Relaxed structures from a DFT study of these cases:
- RuO4 adsorbed on a full inhibitor layer of butylphosphonic acid (bound by BuPO3H2 → PC4H10O3* + ½ H2; 5.4 per nm²) on bare Cu(111)
- the reaction [C4H9O3P]H* + RuO4 → [C4H9O3P]ORuO2(OH)* at a full inhibitor layer of butylphosphonic acid (bound by BuPO3H2 → PC4H10O3* + ½ H2; 5.4 per nm²) on bare Cu(111)
- the reaction RuO4 → RuO3* + O* at a full inhibitor layer of butylphosphonic acid (bound by BuPO3H2 → PC4H10O3* + ½ H2; 5.4 per nm²) on bare Cu(111)
- RuO4 adsorbed on a full inhibitor layer of butylphosphonic acid (bound by BuPO3H2 → PC4H10O3* + ½ H2; 5.4 per nm²), less one molecule per cell, on bare Cu(111)
- the reaction RuO4 → RuO3* + O* at a full inhibitor layer of butylphosphonic acid (bound by BuPO3H2 → PC4H10O3* + ½ H2; 5.4 per nm²), less one molecule per cell, on bare Cu(111)
- the reaction [C4H9O3P]H* + RuO4 → [C4H9O3P]RuO3(OH)* at a full inhibitor layer of butylphosphonic acid (bound by BuPO3H2 → PC4H10O3* + ½ H2; 5.4 per nm²), less one molecule per cell, on bare Cu(111)
- the reaction RuO4 → RuO4* (between the inhibitors) at a full inhibitor layer of butylphosphonic acid (bound by BuPO3H2 → PC4H10O3* + ½ H2; 5.4 per nm²), less one molecule per cell, on bare Cu(111)

They can include metastable forms and reference structures, such as a clean host or a free molecule. Learned potentials proposed many of the starting structures, and made any amorphous part.

A slab (C32Cu108H80O28P8Ru), relaxed in r2SCAN+rVV10 with the first 54 atoms held:
257
Lattice="13.0813 0 0 -6.5407 11.3288 0 0 0 30" pbc="T T F"
Cu 2.907 0 6
Cu 7.267 0 6
Cu 11.628 0 6
Cu 0.727 1.259 6
Cu 5.087 1.259 6
Cu 9.448 1.259 6
Cu -1.454 2.518 6
Cu 2.907 2.518 6
Cu 7.267 2.518 6
Cu 0.727 3.776 6
Cu 5.087 3.776 6
Cu 9.448 3.776 6
Cu -1.454 5.035 6
Cu 2.907 5.035 6
Cu 7.267 5.035 6
Cu -3.634 6.294 6
Cu 0.727 6.294 6
Cu 5.087 6.294 6
Cu -1.454 7.553 6
Cu 2.907 7.553 6
Cu 7.267 7.553 6
Cu -3.634 8.811 6
Cu 0.727 8.811 6
Cu 5.087 8.811 6
Cu -5.814 10.07 6
Cu -1.453 10.07 6
Cu 2.907 10.07 6
Cu 1.454 0 8.056
Cu 5.814 0 8.056
Cu 10.174 0 8.056
Cu -0.727 1.259 8.056
Cu 3.634 1.259 8.056
Cu 7.994 1.259 8.056
Cu 1.454 2.518 8.056
Cu 5.814 2.518 8.056
Cu 10.174 2.518 8.056
Cu -0.727 3.776 8.056
Cu 3.634 3.776 8.056
Cu 7.994 3.776 8.056
Cu -2.907 5.035 8.056
Cu 1.454 5.035 8.056
Cu 5.814 5.035 8.056
Cu -0.727 6.294 8.056
Cu 3.634 6.294 8.056
Cu 7.994 6.294 8.056
Cu -2.907 7.553 8.056
Cu 1.454 7.553 8.056
Cu 5.814 7.553 8.056
Cu -5.087 8.811 8.056
Cu -0.727 8.811 8.056
Cu 3.634 8.811 8.056
Cu -2.907 10.07 8.056
Cu 1.454 10.07 8.056
Cu 5.814 10.07 8.056
Cu 2.187 1.234 10.079
Cu 10.873 1.245 10.079
Cu -0.025 2.496 10.067
Cu 4.363 2.488 10.078
Cu 8.719 2.519 10.144
Cu 2.168 3.759 10.082
Cu 6.545 3.766 10.118
Cu 0.003 5.007 10.115
Cu 4.35 5.027 10.083
Cu 8.722 5.011 10.085
Cu -2.168 6.28 10.117
Cu 6.526 6.282 10.102
Cu -0.011 7.516 10.079
Cu 4.334 7.518 10.144
Cu 8.711 7.561 10.089
Cu -2.198 8.804 10.119
Cu 2.173 8.767 10.082
Cu 4.36 10.037 10.073
Cu -0.01 10.081 10.079
Cu 2.162 11.323 10.074
Cu 6.527 11.283 10.071
Cu 6.529 1.26 10.154
Cu 10.896 3.765 10.152
Cu 2.17 6.28 10.171
Cu 6.52 8.794 10.158
Cu -4.387 10.05 10.161
Cu -2.193 11.326 10.15
Cu 0.723 1.187 12.001
Cu -3.6 6.31 12.034
Cu 0.738 8.823 12.01
Cu 2.888 10.027 12.02
Cu 5.03 11.275 12.041
Cu 9.424 1.207 12.123
Cu 2.89 2.448 12.06
Cu 11.621 2.441 12.131
Cu 0.728 3.649 12.101
Cu 5.095 3.75 12.051
Cu 2.889 5.004 12.123
Cu 7.272 5.006 12.108
Cu -1.442 7.544 12.135
Cu 7.26 7.559 12.122
Cu -1.437 10.093 12.118
Cu 5.112 1.24 12.239
Cu 7.276 2.544 12.179
Cu 9.505 3.749 12.225
Cu -1.449 5.004 12.172
Cu 0.724 6.217 12.175
Cu 5.086 6.23 12.151
Cu -3.624 8.805 12.194
Cu 5.037 8.765 12.159
Cu -3.653 11.318 12.167
Cu 0.748 11.32 12.158
Cu 2.845 7.521 12.297
Cu 7.2 10.045 12.254
O 3.567 3.559 13.638
O 8.142 6.074 13.651
O -0.344 8.645 13.716
O 11.573 0.856 13.821
O -0.493 5.432 13.904
O 8.42 0.345 14.043
O 4.272 8.452 13.998
O 2.568 0.042 14.1
O 7.494 2.682 14.114
O 0.591 3.162 14.096
O 5.163 6.094 14.171
O -3.478 8.885 14.217
O 4.975 1.597 14.291
O 9.818 4.294 14.258
O 1.693 7.274 14.266
O 6.594 10.246 14.263
H 1.649 10.333 14.74
P 4.296 2.859 14.815
P 9.064 5.522 14.768
H -3.188 7.572 14.81
P 0.681 8.292 14.817
P 12.381 0.099 14.885
H 4.829 0.198 14.905
P 8.131 1.585 14.941
P 0.183 4.434 14.852
H 5.311 4.779 14.912
P 4.968 7.431 14.899
H 6.527 8.913 14.912
P -3.401 10.241 14.936
H 0.5 1.888 14.954
H 1.646 5.999 14.964
H 9.708 2.995 15.065
O -2.976 6.626 15.139
O -1.892 10.589 15.242
O 6.368 7.995 15.333
O 1.44 9.547 15.342
O 5.305 3.892 15.408
O 1.458 5.113 15.453
O 0.289 1.107 15.559
O 9.471 2.14 15.552
H 2.486 1.751 15.846
H -1.531 3.219 15.892
H 4.101 10.163 15.861
H 6.418 0.402 16.039
H -0.841 6.907 15.954
H 7.429 4.423 16.11
H 3.243 6.455 16.146
C 3.197 2.511 16.171
C -0.861 4.005 16.241
C 4.792 10.923 16.239
H 2.646 3.443 16.316
C 8.124 5.25 16.26
H 7.528 6.166 16.332
C -0.212 7.744 16.258
H 10.736 0.487 16.448
C 7.188 1.09 16.38
H -1.481 4.882 16.439
C 4.052 7.137 16.409
H -5.089 9.479 16.395
H -0.895 8.579 16.451
C -4.203 10.099 16.535
H 6.686 1.992 16.743
H 3.582 8.084 16.694
H -4.56 11.102 16.782
H 2.136 11.026 17.132
H 0.513 2.713 17.289
H 5.36 5.635 17.262
H 1.238 6.559 17.333
H 6.052 9.535 17.33
H 4.37 1.136 17.376
H -3.124 5.555 17.377
C 7.971 0.432 17.522
C 3.89 2.116 17.478
C -0.153 3.545 17.516
C 8.981 5.084 17.525
C 0.601 7.427 17.511
H -3.073 8.507 17.485
C 5.517 10.472 17.51
C 4.848 6.551 17.576
H 4.686 2.828 17.717
H 9.165 4.022 17.712
H 1.263 8.264 17.749
C -3.354 9.549 17.684
H -2.421 10.117 17.76
H 6.269 11.218 17.786
H 0.47 4.354 17.911
H 5.626 7.253 17.894
H -0.094 10.309 17.9
H 8.555 1.188 18.057
H 11.236 2.365 18.12
H 2.07 1.396 18.358
H 3.155 5.527 18.397
H -1.058 6.391 18.387
H 3.766 9.578 18.367
H 8.155 6.788 18.529
C 0.469 11.055 18.476
C 2.886 2.079 18.624
C -1.165 3.102 18.568
H 2.424 3.067 18.722
C 3.928 6.223 18.748
C -0.321 7.145 18.692
C 4.549 10.282 18.671
H 6.269 0.448 18.837
H -1.792 3.954 18.847
C 8.355 5.733 18.754
H -0.893 8.05 18.922
H 4.038 11.23 18.875
H 7.387 5.272 18.964
H -5.007 9.015 18.957
C -4.107 9.637 19.009
H 3.398 7.133 19.056
H -4.461 10.664 19.146
O 6.749 2.92 19.186
H 1.807 9.575 19.33
H 0.058 1.621 19.58
H 5.176 4.698 19.639
H 0.963 5.742 19.737
C 1.15 10.382 19.659
C -0.525 2.515 19.817
H -2.847 6.098 19.764
H 5.696 8.806 19.775
H 4.031 0.719 19.867
C 4.662 5.616 19.933
C 0.411 6.664 19.936
C 5.224 9.779 19.937
C 3.499 1.669 19.951
C 9.267 5.632 19.969
H -2.927 8.196 20.12
H 9.466 4.593 20.237
C -3.26 9.23 20.205
H 1.763 11.086 20.226
H 4.217 2.415 20.297
H 0.15 3.232 20.292
H 5.415 6.301 20.331
H 1.13 7.409 20.285
H -2.371 9.86 20.289
H 0.414 9.958 20.346
H 5.999 10.472 20.272
H -1.286 2.235 20.548
O 8.997 2.177 20.639
H 2.737 1.555 20.726
H 3.975 5.372 20.745
H 4.503 9.668 20.75
Ru 7.353 2.613 20.756
H 8.832 6.121 20.842
H -0.285 6.465 20.753
H -3.82 9.322 21.138
O 6.471 1.344 21.456
O 7.178 4.013 21.698

A slab (C32Cu108H80O28P8Ru), relaxed in r2SCAN+rVV10 with the first 54 atoms held:
257
Lattice="13.0813 0 0 -6.5407 11.3288 0 0 0 30" pbc="T T F"
Cu 2.907 0 6
Cu 7.267 0 6
Cu 11.628 0 6
Cu 0.727 1.259 6
Cu 5.087 1.259 6
Cu 9.448 1.259 6
Cu -1.454 2.518 6
Cu 2.907 2.518 6
Cu 7.267 2.518 6
Cu 0.727 3.776 6
Cu 5.087 3.776 6
Cu 9.448 3.776 6
Cu -1.454 5.035 6
Cu 2.907 5.035 6
Cu 7.267 5.035 6
Cu -3.634 6.294 6
Cu 0.727 6.294 6
Cu 5.087 6.294 6
Cu -1.454 7.553 6
Cu 2.907 7.553 6
Cu 7.267 7.553 6
Cu -3.634 8.811 6
Cu 0.727 8.811 6
Cu 5.087 8.811 6
Cu -5.814 10.07 6
Cu -1.453 10.07 6
Cu 2.907 10.07 6
Cu 1.454 0 8.056
Cu 5.814 0 8.056
Cu 10.174 0 8.056
Cu -0.727 1.259 8.056
Cu 3.634 1.259 8.056
Cu 7.994 1.259 8.056
Cu 1.454 2.518 8.056
Cu 5.814 2.518 8.056
Cu 10.174 2.518 8.056
Cu -0.727 3.776 8.056
Cu 3.634 3.776 8.056
Cu 7.994 3.776 8.056
Cu -2.907 5.035 8.056
Cu 1.454 5.035 8.056
Cu 5.814 5.035 8.056
Cu -0.727 6.294 8.056
Cu 3.634 6.294 8.056
Cu 7.994 6.294 8.056
Cu -2.907 7.553 8.056
Cu 1.454 7.553 8.056
Cu 5.814 7.553 8.056
Cu -5.087 8.811 8.056
Cu -0.727 8.811 8.056
Cu 3.634 8.811 8.056
Cu -2.907 10.07 8.056
Cu 1.454 10.07 8.056
Cu 5.814 10.07 8.056
Cu 0 10.057 10.042
Cu 4.313 0.024 10.083
Cu 2.157 1.246 10.132
Cu 6.501 1.228 10.077
Cu 8.707 2.472 10.059
Cu 2.172 3.76 10.139
Cu 6.505 3.779 10.128
Cu 10.892 3.758 10.128
Cu -0.008 5.032 10.131
Cu 8.698 4.992 10.092
Cu 2.15 6.248 10.134
Cu -2.182 6.288 10.083
Cu 6.538 6.251 10.093
Cu 0.002 7.521 10.103
Cu 4.365 7.516 10.083
Cu 8.704 7.552 10.106
Cu -2.211 8.787 10.073
Cu 2.209 8.798 10.058
Cu 6.543 8.796 10.078
Cu -4.381 10.061 10.127
Cu 4.394 10.083 10.098
Cu 2.19 11.301 10.092
Cu 10.903 1.258 10.18
Cu -0.024 2.511 10.159
Cu 4.343 2.514 10.164
Cu 4.344 5 10.152
Cu -6.533 11.327 10.157
Cu 7.225 2.477 12.017
Cu 9.424 6.274 12.047
Cu 0.852 8.833 12.036
Cu -1.523 10.132 11.98
Cu 9.415 1.217 12.14
Cu 9.381 3.704 12.078
Cu 0.708 3.801 12.132
Cu -1.546 5.021 12.117
Cu 5.071 6.224 12.107
Cu 2.926 7.526 12.052
Cu 7.26 7.491 12.089
Cu 5.098 8.771 12.064
Cu 3.014 10.018 12.088
Cu 0.692 11.278 12.058
Cu 11.661 0.036 12.219
Cu 5.06 1.218 12.183
Cu 0.734 1.253 12.201
Cu 2.892 2.461 12.176
Cu 2.944 4.982 12.219
Cu 7.289 4.977 12.205
Cu -1.515 7.612 12.162
Cu -3.697 8.765 12.18
Cu 7.221 9.999 12.17
Cu -3.672 11.275 12.173
Cu 11.607 2.55 12.293
Cu 5.097 3.7 12.281
Cu 0.745 6.285 12.273
O -0.599 9.057 13.125
O -0.898 6.246 13.471
O 8.111 0.431 13.737
O 5.884 6.934 13.75
O 1.809 7.304 13.809
O -3.597 10.076 13.94
O 1.793 1.788 14.049
O 8.98 3.01 13.989
O 0.85 4.123 14.051
O 6.757 9.446 14.147
O 3.177 9.889 14.108
O 12.124 0.294 14.242
O 5.357 0.973 14.165
O 3.466 5.492 14.217
O -1.626 3.026 14.328
O 5.21 3.455 14.261
O 7.599 5.206 14.293
O 10.075 5.15 14.645
H 9.083 5.377 14.56
O -2.654 7.922 14.6
P 10.143 3.537 14.844
H 3.57 8.669 14.791
H -1.323 10.963 14.807
P 2.407 11.033 14.785
H 10.868 0.68 14.898
H 7.766 2.592 14.861
P 1.442 3.034 14.919
P 6.733 6.317 14.864
P 2.751 6.686 14.851
H 7.418 8.31 14.898
H 1.576 0.555 14.972
P 5.6 2.215 15.042
H 3.208 4.25 14.998
P -2.834 9.39 15.077
P 6.394 10.612 15.06
Ru -1.258 6.627 15.295
O 3.763 7.797 15.291
O 9.971 0.712 15.389
O 7.659 7.462 15.407
O -1.547 10.185 15.424
O 7.081 2.323 15.549
O 2.755 3.547 15.58
O -5.404 11.275 15.645
O -0.264 7.935 15.733
H 0.713 9.736 15.725
H 5.099 5.05 16.004
H -0.329 1.937 16.073
H 1.176 5.511 16.149
C 1.4 10.482 16.133
C 5.82 5.805 16.313
H 4.725 9.449 16.275
H 7.341 0.025 16.399
H 3.777 1.592 16.413
C 0.443 2.646 16.366
O -1.03 5.339 16.385
C 1.914 6.275 16.374
C 4.754 2.025 16.627
C 9.792 3.515 16.617
H -0.083 3.585 16.57
H 8.818 4.014 16.641
H 5.262 6.698 16.604
H 1.347 7.183 16.587
C 5.51 10.147 16.554
H -4.599 9.007 16.661
C -3.581 9.364 16.714
H 5.005 11.069 16.86
H 4.553 3.038 16.984
H 10.508 4.253 16.986
H 2.722 9.07 17.113
H -3.604 10.403 17.054
H 8.933 1.675 17.349
H 6.99 4.288 17.308
H 1.766 1.279 17.408
H -2.795 7.462 17.367
C 2.131 9.955 17.369
H 5.512 0.18 17.45
H 10.68 1.736 17.472
H 3.273 4.987 17.459
C 6.678 5.321 17.488
H 6.716 8.62 17.516
C 1.201 2.19 17.613
C 9.773 2.335 17.573
C 2.69 5.895 17.625
H 7.59 5.925 17.576
C 5.439 1.232 17.738
C -2.792 8.507 17.703
H -1.744 8.821 17.727
H 2.836 10.709 17.735
C 6.286 9.599 17.753
H 6.459 1.599 17.901
H 1.93 2.952 17.905
H 3.395 6.688 17.895
H 7.12 10.263 17.999
H 0.477 8.815 18.128
H -0.485 1.167 18.462
H 0.993 4.895 18.482
C 1.152 9.603 18.483
H 4.994 4.793 18.713
H 4.565 8.754 18.719
H 0.522 10.473 18.683
H 3.609 1.017 18.839
C 0.246 1.923 18.77
C 5.899 5.4 18.799
C 1.716 5.662 18.779
H 5.551 6.43 18.936
H 1.127 6.571 18.941
C 4.635 1.348 19.031
H -0.33 2.832 18.981
C 9.655 2.838 19.007
C 5.367 9.46 18.962
H 8.788 3.5 19.08
H -4.414 8.204 19.079
C -3.38 8.562 19.107
H 4.868 10.42 19.143
H 4.56 2.407 19.309
H 10.526 3.458 19.25
H -3.427 9.605 19.444
H 2.47 8.297 19.614
H 1.5 0.522 19.85
H 8.662 1.073 19.772
H -2.525 6.686 19.773
C 1.837 9.173 19.772
H 2.962 4.317 19.939
H 10.412 1.06 19.99
C 0.956 1.453 20.032
C 9.525 1.701 20.009
H 6.908 3.887 19.982
C 6.682 4.956 20.023
H -1.308 10.812 19.967
C 2.412 5.253 20.069
H 7.632 5.493 20.109
C -2.569 7.731 20.092
H 6.565 8.043 20.095
C 5.213 0.552 20.192
H -1.54 8.095 20.154
C 6.086 9.016 20.227
H 2.474 9.971 20.164
H 6.238 0.861 20.415
H 1.681 2.194 20.376
H 3.132 6.012 20.389
H 1.108 8.918 20.545
H 6.864 9.73 20.507
H 0.249 1.271 20.845
H 1.696 5.108 20.881
H 6.113 5.135 20.938
H 9.402 2.068 21.03
H 4.62 0.689 21.099
H -2.997 7.759 21.096
H 5.391 8.932 21.065

A slab (C32Cu108H80O28P8Ru), relaxed in r2SCAN+rVV10 with the first 54 atoms held:
257
Lattice="13.0813 0 0 -6.5407 11.3288 0 0 0 30" pbc="T T F"
Cu 2.907 0 6
Cu 7.267 0 6
Cu 11.628 0 6
Cu 0.727 1.259 6
Cu 5.087 1.259 6
Cu 9.448 1.259 6
Cu -1.454 2.518 6
Cu 2.907 2.518 6
Cu 7.267 2.518 6
Cu 0.727 3.776 6
Cu 5.087 3.776 6
Cu 9.448 3.776 6
Cu -1.454 5.035 6
Cu 2.907 5.035 6
Cu 7.267 5.035 6
Cu -3.634 6.294 6
Cu 0.727 6.294 6
Cu 5.087 6.294 6
Cu -1.454 7.553 6
Cu 2.907 7.553 6
Cu 7.267 7.553 6
Cu -3.634 8.811 6
Cu 0.727 8.811 6
Cu 5.087 8.811 6
Cu -5.814 10.07 6
Cu -1.453 10.07 6
Cu 2.907 10.07 6
Cu 1.454 0 8.056
Cu 5.814 0 8.056
Cu 10.174 0 8.056
Cu -0.727 1.259 8.056
Cu 3.634 1.259 8.056
Cu 7.994 1.259 8.056
Cu 1.454 2.518 8.056
Cu 5.814 2.518 8.056
Cu 10.174 2.518 8.056
Cu -0.727 3.776 8.056
Cu 3.634 3.776 8.056
Cu 7.994 3.776 8.056
Cu -2.907 5.035 8.056
Cu 1.454 5.035 8.056
Cu 5.814 5.035 8.056
Cu -0.727 6.294 8.056
Cu 3.634 6.294 8.056
Cu 7.994 6.294 8.056
Cu -2.907 7.553 8.056
Cu 1.454 7.553 8.056
Cu 5.814 7.553 8.056
Cu -5.087 8.811 8.056
Cu -0.727 8.811 8.056
Cu 3.634 8.811 8.056
Cu -2.907 10.07 8.056
Cu 1.454 10.07 8.056
Cu 5.814 10.07 8.056
Cu 8.717 2.515 10.044
Cu 2.152 1.231 10.149
Cu 6.531 1.229 10.063
Cu 10.931 1.257 10.13
Cu 4.344 2.513 10.132
Cu 2.171 3.743 10.115
Cu 6.505 3.797 10.108
Cu -0.017 5.003 10.095
Cu 8.686 5.026 10.112
Cu -2.197 6.276 10.092
Cu 2.175 6.254 10.081
Cu -0.009 7.529 10.074
Cu 4.364 7.511 10.083
Cu -2.202 8.795 10.098
Cu 2.192 8.799 10.062
Cu 6.57 8.777 10.105
Cu -4.378 10.052 10.124
Cu -0.004 10.061 10.074
Cu 4.386 10.074 10.084
Cu -2.207 11.32 10.089
Cu 2.177 11.308 10.071
Cu 6.542 11.295 10.139
Cu -0.02 2.503 10.16
Cu 10.883 3.766 10.168
Cu 4.349 5.012 10.189
Cu 6.503 6.287 10.176
Cu 8.703 7.542 10.153
Cu 9.464 1.299 12.007
Cu 7.232 2.523 11.99
Cu 2.929 7.531 12.038
Cu 5.119 8.743 12.03
Cu 7.311 0.017 12.128
Cu 5.083 1.237 12.075
Cu 0.688 3.745 12.139
Cu 9.346 3.781 12.131
Cu 0.815 6.271 12.075
Cu 9.443 6.271 12.13
Cu -1.501 7.577 12.127
Cu 0.787 8.72 12.053
Cu 2.99 10.016 12.062
Cu -1.457 10.051 12.073
Cu 11.629 0.001 12.208
Cu 0.683 1.223 12.19
Cu 2.889 2.433 12.16
Cu -1.496 5.04 12.161
Cu 2.889 4.955 12.164
Cu 7.221 5.024 12.208
Cu -3.654 8.763 12.188
Cu 7.245 9.97 12.174
Cu -3.65 11.281 12.155
Cu 11.571 2.586 12.306
Cu 5.087 3.744 12.254
Cu 5.022 6.269 12.306
Cu 7.264 7.49 12.259
O 0.083 9.937 13.293
O -0.586 6.342 13.369
O 8.51 0.836 13.682
O -3.181 10.095 13.771
O 5.571 1.081 13.923
O 1.443 4.415 13.889
O 2.325 7.665 13.907
O -0.293 0.791 13.961
O 7.22 6.408 14.041
O 3.709 10.428 13.975
O 8.881 3.67 14.101
O 6.974 9.73 14.136
O 2.614 2.213 14.155
O 4.349 6.168 14.238
O 5.335 3.545 14.263
H -0.329 10.079 14.255
O -1.749 3.131 14.386
O -2.215 8.015 14.459
O -2.67 5.518 14.604
P 9.342 0.106 14.731
H 4.1 9.279 14.712
H 2.146 0.952 14.812
H 7.873 2.771 14.809
P 5.742 2.207 14.916
P 2.095 3.46 14.896
P 10.177 4.013 14.882
P 3.409 7.184 14.86
P -6.206 11.047 14.887
H 10.8 1.752 14.979
H 4.128 4.138 15.021
P -2.433 9.483 14.997
Ru -0.876 6.702 15.231
O 4.308 8.437 15.272
O 1.712 0.251 15.396
O 7.215 2.322 15.436
H -3.64 6.319 15.39
O -1.156 10.191 15.353
O 10.22 1.117 15.517
P 7.296 6.577 15.55
H 1.467 9.685 15.533
O 3.291 4.169 15.593
O 0.166 7.981 15.603
H 5.764 8.132 15.688
H 0.237 2.419 15.932
H 6.904 4.32 15.969
O 8.762 6.732 16.034
C 1.814 10.627 15.965
O 6.635 7.868 16.105
H 0.926 11.249 16.074
H 3.936 1.445 16.238
H 5.494 5.308 16.186
H 1.876 5.997 16.219
C 1.022 3.094 16.276
O -0.764 5.424 16.347
H 5.111 10.281 16.293
C 6.55 5.23 16.44
C 2.614 6.773 16.415
H -4.319 9.023 16.412
C 5.978 10.918 16.445
C 4.884 1.928 16.473
H 0.514 4.042 16.475
C -3.328 9.444 16.549
H 12.119 0.588 16.621
H 8.87 3.142 16.622
C 9.753 3.782 16.635
H 2.036 7.681 16.608
H -3.443 10.489 16.84
H 4.643 2.923 16.851
H 9.414 4.771 16.949
H 3.323 9.718 17.223
H 5.701 0.11 17.28
C 2.488 10.416 17.322
H 2.138 1.612 17.393
H 11.122 2.285 17.398
H -2.501 7.63 17.394
C 1.732 2.614 17.545
H 4.057 5.562 17.476
H 7.246 9.533 17.545
C 5.615 1.159 17.571
C 3.44 6.445 17.646
C -2.535 8.699 17.627
H -1.498 9.052 17.632
H 9.454 0.033 17.675
H 6.629 1.554 17.697
C 10.704 3.246 17.701
C 6.724 10.473 17.706
H 2.583 3.268 17.751
H -1.548 3.936 17.843
H 4.119 7.275 17.871
C 6.772 5.122 17.96
H 1.089 8.935 18.026
H -5.603 11.218 17.975
H 7.644 4.489 18.133
H 5.924 4.558 18.369
H 7.808 6.952 18.394
C 1.514 9.885 18.366
H 0.672 10.574 18.442
H -0.016 1.918 18.589
H 1.87 5.34 18.602
H 5.077 9.442 18.599
H 6.086 7.052 18.671
H 3.846 0.875 18.752
H 9.099 2.382 18.849
C 0.814 2.61 18.759
C 2.537 6.175 18.847
C 6.952 6.394 18.782
C 5.732 10.285 18.849
C 4.854 1.28 18.888
H 0.362 3.6 18.868
H 5.074 11.159 18.913
C 9.931 3.081 19.011
H 1.886 7.037 19.02
H -4.19 8.587 18.996
C -3.136 8.875 19.016
H 4.718 2.343 19.124
H 9.469 4.042 19.262
H -3.12 9.937 19.289
H 2.998 9.022 19.702
C 2.162 9.726 19.734
H -2.455 6.985 19.821
H -0.952 10.833 19.901
H 1.981 1.242 19.978
H 11.227 1.644 20.01
C 1.54 2.24 20.043
H 3.96 4.976 19.958
C 5.527 0.583 20.061
C 3.329 5.858 20.106
C -2.397 8.051 20.06
H -1.337 8.319 20.093
H 2.555 10.683 20.092
H 6.544 0.955 20.212
C 10.767 2.618 20.195
H 2.352 2.942 20.25
H 7.037 9.154 20.154
C 6.391 10.033 20.195
C 7.178 6.067 20.252
H -1.511 3.325 20.411
H 8.072 5.453 20.385
H 3.987 6.688 20.377
H 1.448 9.361 20.476
H -6.073 10.882 20.498
H 6.334 5.511 20.667
H 0.862 2.249 20.899
H 7.307 6.97 20.852
H 4.971 0.747 20.987
H 2.674 5.659 20.957
H 5.646 9.864 20.976
H 10.152 2.527 21.093
H -2.811 8.195 21.06
